Relaxed structures: amorphous La66Hf34 oxide

A learned potential made each cell by melting and quenching, and DFT then relaxed it at 0 K.

A cell of the glass, with its volume free (13 Hf, 26 La and 65 O atoms), relaxed in r2SCAN+rVV10:
104
Lattice="11.7591 0 0 0 11.7591 0 0 0 11.7591" pbc="T T T"
La 4.635 2.42 0.045
O 1.805 7.972 0.128
La 5.89 6.075 0.241
O 1.134 4.959 0.779
O 8.443 5.675 0.79
O 9.629 2.868 0.874
O 6.957 3.108 0.865
La 8.729 8.136 0.941
O 8.129 0.398 1.193
O 3.701 6.002 1.431
O 5.649 8.482 1.36
La 1.788 0.26 1.708
O 0.167 10.096 1.692
La 10.879 5.246 1.978
La 6.239 10.777 1.95
Hf 8.176 2.162 2.147
O 0.569 2.589 2.219
O 4.077 2.793 2.243
O 3.647 10.964 2.437
O 6.127 5.489 2.636
O 10.088 7.263 2.625
O 8.213 9.806 2.633
La 10.101 11.106 2.618
La 2.402 4.306 2.715
O 6.542 1.135 3.353
O 0.859 6.045 3.413
La 4.909 7.31 3.415
O 9.675 1.532 3.484
La 0.517 8.371 3.513
O 2.923 8.562 3.577
O 7.831 3.515 3.692
La 8.203 5.884 3.756
La 5.523 3.621 3.867
O 0.493 0.33 3.959
O 7.082 7.741 3.981
Hf 11.594 2.252 4.121
O 10.675 4.157 4.161
Hf 3.469 10.334 4.352
O 10.491 9.81 4.477
O 5.49 10.152 4.507
O 3.772 5.224 4.739
O 1.553 3.122 4.884
O 3.924 0.475 5.047
Hf 5.984 0.395 5.089
La 8.178 9.317 5.189
La 8.544 2.314 5.549
La 0.713 5.211 5.628
O 6.334 5.538 5.676
O 1.997 10.001 5.729
O 7.796 11.68 5.724
O 9.01 6.834 5.853
O 0.391 7.602 5.912
O 5.998 2.191 6.014
O 10.713 1.891 6.117
La 11.692 11.108 6.233
La 3.032 1.935 6.521
Hf 4.424 5.679 6.63
Hf 10.534 7.489 7.064
O 4.287 7.638 7.138
O 1.28 0.868 7.24
Hf 7.661 6.074 7.229
O 9.811 9.333 7.163
O 8.271 4.094 7.254
O 2.411 5.801 7.332
O 7.04 8.105 7.607
La 2.061 8.458 7.586
O 4.074 3.874 7.668
O 11.192 5.303 7.667
O 5.858 5.791 8.238
La 10.614 3.013 8.343
O 4.066 0.767 8.541
La 6.362 3.242 8.547
O 9.207 6.691 8.606
O 11.638 7.879 8.746
O 1.072 10.181 8.738
Hf 5.442 7.794 8.933
O 1.285 3.054 8.957
Hf 2.536 4.521 8.956
La 8.551 9.026 9.225
O 7.372 11.054 9.233
O 4.613 9.624 9.356
La 1.802 0.458 9.487
Hf 5.461 11.526 9.612
O 8.628 2.682 9.657
Hf 11.008 6.205 9.73
O 1.27 5.792 9.928
O 11.105 1.192 10.168
O 6.158 1.61 10.157
O 6.742 4.577 10.443
O 4.097 7.097 10.439
O 6.865 7.836 10.43
O 10.398 4.441 10.522
La 8.775 0.581 10.71
O 3.556 4.391 10.686
La 0.145 9.4 11.011
Hf 8.44 4.01 11.316
O 10.552 7.326 11.304
O 9.497 10.017 11.262
O 2.016 10.779 11.444
La 0.291 2.886 11.57
Hf 2.5 6.163 11.592
O 5.096 11.381 11.58
O 2.308 1.758 11.654
La 3.782 9.292 11.739

A cell of the glass, with its volume free (12 Hf, 24 La and 60 O atoms), relaxed in r2SCAN+rVV10:
96
Lattice="11.4536 0 0 0 11.4536 0 0 0 11.4536" pbc="T T T"
O 3.922 2.319 0.248
O 0.885 1.556 0.34
La 3.326 6.649 0.533
Hf 0.675 3.565 0.699
La 10.318 6.915 0.652
O 1.037 7.641 0.849
Hf 2.748 0.719 0.928
La 6.488 1.078 0.959
O 3.338 8.941 1.146
O 9.536 9.146 1.417
O 2.254 4.621 1.453
O 1.349 10.672 1.617
La 10.531 0.418 1.726
O 5.473 5.475 1.738
O 8.203 5.569 1.653
O 4.391 11.385 1.765
O 11.267 5.159 1.893
La 5.53 9.229 1.902
O 8.581 1.852 2.163
La 4.282 3.658 2.422
O 0.021 2.531 2.537
O 2.565 1.733 2.792
O 7.248 10.726 2.775
O 2.967 6.812 2.921
La 9.529 3.876 3.022
O 5.717 1.933 3.085
Hf 1.384 5.611 3.167
Hf 6.868 5.885 3.223
La 2.045 8.924 3.279
O 6.639 7.793 3.573
La 8.77 9.107 3.598
O 0.369 7.272 3.782
O 10.123 11.065 3.9
La 4.151 0.421 4.099
O 2.684 4.194 4.12
O 4.282 9.529 4.132
Hf 1.291 2.63 4.217
La 7.57 0.982 4.381
O 8.579 5.716 4.367
O 0.203 4.423 4.487
O 5.94 4.641 4.504
O 1.688 10.711 4.976
O 8.777 2.869 5.087
O 0.026 1.65 5.525
O 2.749 1.93 5.535
La 10.58 6.488 5.601
O 7.423 9.832 5.573
Hf 11.271 10.993 5.598
O 5.603 1.374 5.916
La 5.374 8.482 5.907
O 10.356 9.169 5.93
La 4.17 3.763 5.989
O 4.241 6.456 6.362
La 7.675 4.728 6.524
O 9.478 0.259 6.687
Hf 9.95 2.406 6.717
O 10.121 4.462 6.99
O 8.46 7.024 6.959
Hf 8.674 9.904 7.101
La 2.845 0.233 7.186
O 0.714 6.622 7.214
O 4.411 10.126 7.452
O 0.697 10.864 7.604
O 8.163 2.516 7.74
O 5.665 4.429 7.723
O 2.947 4.498 8.144
La 6.277 1.183 8.171
Hf 4.505 5.94 8.232
La 0.588 8.522 8.392
O 10.944 2.401 8.507
O 5.667 7.523 8.548
O 7.374 10.536 8.514
O 3.951 1.84 8.558
La 0.514 4.705 8.613
O 9.594 8.913 8.628
Hf 9.007 6.891 8.899
O 8.124 5.136 9.254
O 10.844 6.626 9.624
La 0.272 0.598 9.737
La 4.916 9.34 9.75
Hf 3.66 3.314 9.887
O 2.584 8.255 9.896
La 8.864 2.937 9.988
O 4.493 5.125 10.28
O 6.673 2.271 10.355
O 1.783 3.617 10.375
O 11.425 9.806 10.45
O 2.594 11.117 10.593
O 8.315 7.534 10.658
La 8.667 9.922 10.665
O 9.614 0.674 10.871
O 10.618 4.099 11.018
La 6.701 5.85 11.148
O 6.413 10.451 11.307
O 5.416 7.706 11.449
Hf 1.682 9.366 11.44

A cell of the glass, with its volume free (12 Hf, 24 La and 60 O atoms), relaxed in r2SCAN+rVV10:
96
Lattice="11.4097 0 0 0 11.4097 0 0 0 11.4097" pbc="T T T"
O 4.037 0.428 0.076
O 4.94 5.592 0.129
O 3.249 8.083 0.485
Hf 7.338 11.085 0.528
O 8.731 9.562 0.746
O 1.019 1.147 0.979
O 11.093 3.695 0.969
O 8.228 3.862 1.349
O 8.482 6.949 1.324
La 4.337 2.355 1.392
La 10.942 10.689 1.387
O 6.9 1.528 1.509
O 1.859 5.481 1.518
Hf 3.656 6.45 1.514
O 0.055 8.013 1.647
La 4.225 9.909 1.666
La 10.531 5.808 1.845
La 6.706 5.526 1.876
Hf 0.508 2.455 2.342
O 5.197 7.591 2.268
O 6.642 10.361 2.344
O 1.794 10.233 2.549
O 2.476 2.907 2.627
O 10.19 1.416 2.727
Hf 8.393 2.294 2.705
O 4.416 4.726 2.721
O 4.121 0.677 2.93
La 8.096 8.678 3.085
O 0.343 4.335 3.489
Hf 2.457 4.695 3.498
O 2.845 6.756 3.563
O 10.167 9.657 3.648
La 0.968 8.341 3.814
O 6.993 6.508 4.003
Hf 2.54 0.013 4.092
O 8.055 0.959 4.219
O 1.021 1.354 4.223
O 8.253 3.683 4.154
O 9.818 5.98 4.24
O 3.991 9.777 4.212
La 5.871 11.385 4.468
La 4.898 7.721 4.706
La 10.61 -0.001 4.984
O 6.777 9.301 5.046
Hf 8.102 5.491 5.286
O 1.284 10.189 5.273
Hf 11.237 4.879 5.382
O 1.986 4.431 5.491
O 3.465 0.857 5.771
O 0.456 6.689 5.893
La 8.335 2.144 6.188
O 10.987 2.882 6.315
O 6.89 4.141 6.472
O 6.509 0.826 6.61
O 3.562 7.913 6.579
O 9.578 4.903 6.726
O 7.977 7.047 6.74
La 1.782 2.162 6.84
O 9.297 11.012 6.835
La 7.52 9.473 7.257
La 5.134 2.415 7.44
La 2.466 6.108 7.409
La 2.66 9.923 7.354
O 0.954 0.207 7.903
La 10.518 7.169 7.926
O 3.308 3.794 8.093
Hf 10.415 3.603 8.267
O 0.373 5.142 8.305
O 1.118 8.159 8.296
O 5.531 9.668 8.386
O 9.098 2.025 8.473
La 7.252 5.482 8.464
O 3.848 0.896 8.622
O 4.991 6.02 8.554
La 10.227 11.324 8.996
O 9.221 9.041 9.12
O 0.416 2.565 9.286
O 5.97 3.551 9.499
O 9.159 4.502 9.547
Hf 4.206 4.563 9.83
O 3.186 9.816 9.751
Hf 4.983 11.083 9.766
O 2.687 6.052 9.94
La 4.891 7.879 9.963
O 7.237 7.221 10.073
O 6.695 0.652 10.171
La 1.96 0.806 10.283
O 10.548 6.943 10.508
La 8.068 2.635 10.643
La 1.043 4.457 10.671
La 1.27 8.274 10.682
O 0.325 10.406 10.659
O 3.073 3.24 10.92
Hf 8.861 7.961 10.905
O 5.866 9.774 11.21
O 9.127 0.63 11.379

A cell of the glass, with its volume free (12 Hf, 24 La and 60 O atoms), relaxed in r2SCAN+rVV10:
96
Lattice="11.3035 0 0 0 11.3035 0 0 0 11.3035" pbc="T T T"
O 1.818 4.485 0.017
La 6.904 10.662 0.247
La 8.278 5.597 0.323
O 10.301 6.79 0.478
O 6.47 3.884 0.572
La 4.334 5.137 0.701
O 2.954 7.247 0.653
O 8.787 9.299 0.698
La 0.553 11.074 0.752
O 9.765 1.125 1.172
La 4.02 1.232 1.238
O 3.049 10.276 1.188
O 6.284 1.115 1.841
O 6.088 6.599 1.834
O 3.412 3.309 1.982
La 0.884 3.421 1.983
La 7.912 2.806 2.061
La 0.412 7.982 2.191
O 6.283 9.732 2.359
O 1.45 1.218 2.483
La 4.5 8.275 2.492
La 8.092 8.281 2.553
O 8.143 5.346 2.786
O 0.803 5.821 2.975
O 10.131 3.246 3.13
O 0.286 10.193 3.104
La 10.265 0.855 3.635
O 4.108 5.629 3.553
O 5.893 3.589 3.659
Hf 6.346 5.589 3.715
O 9.956 7.707 3.749
O 2.312 8.028 3.663
O 8.599 10.424 3.746
O 4.077 1.343 4.003
Hf 3.844 3.341 3.952
La 6.381 11.28 4.032
O 1.901 3.886 4.242
La 2.345 10.748 4.206
Hf 2.247 6.138 4.314
La 9.923 5.325 4.373
O 6.247 7.523 4.427
O 4.55 9.751 4.537
O 8.217 1.821 5.044
O 7.336 5.085 5.441
La 9.327 9.225 5.629
O 0.086 1.46 5.773
O 1.007 5.967 5.891
O 3.901 3.945 5.973
Hf 5.479 8.557 5.983
O 7.06 9.826 6.043
La 6.234 3.017 6.103
O 9.417 6.914 6.288
O 3.652 7.51 6.274
O 10.232 4.046 6.38
O 1.823 10.12 6.399
La 1.314 3.407 6.477
Hf 9.522 2.175 6.681
O 9.382 0.046 6.977
Hf 11.187 6.965 7.301
O 4.59 10.002 7.476
O 6.121 7.343 7.568
Hf 2.804 8.832 7.602
O 10.68 8.901 7.639
O 5.428 1.383 7.694
La 8.076 5.573 7.664
O 7.95 2.702 7.773
La 4.072 5.646 7.873
O 5.982 4.385 7.964
La 7.31 11.209 7.985
La 0.322 11.251 7.97
O 2.367 1.622 8.302
O 1.575 7.413 8.329
O 10.627 2.105 8.532
Hf 3.952 0.354 8.577
O 1.94 4.508 8.554
O 10.38 6.201 8.879
O 3.905 7.979 9.177
O 2.491 10.242 9.234
O 7.325 9.449 9.438
Hf 5.972 7.794 9.605
La 6.268 2.882 9.759
O 7.811 6.867 9.801
Hf 2.055 3.024 9.879
O 5.229 5.908 10.042
La 9.648 8.643 10.018
O 10.454 11.012 10.045
O 7.886 1.111 10.109
O 4.927 0.39 10.285
Hf 9.812 1.727 10.431
La 0.929 6.346 10.434
O 3.917 2.898 10.479
Hf 3.114 8.964 10.881
O 0.744 1.934 10.977
O 9.138 3.528 11.088
O 0.961 8.805 11.114
O 5.201 8.849 11.234
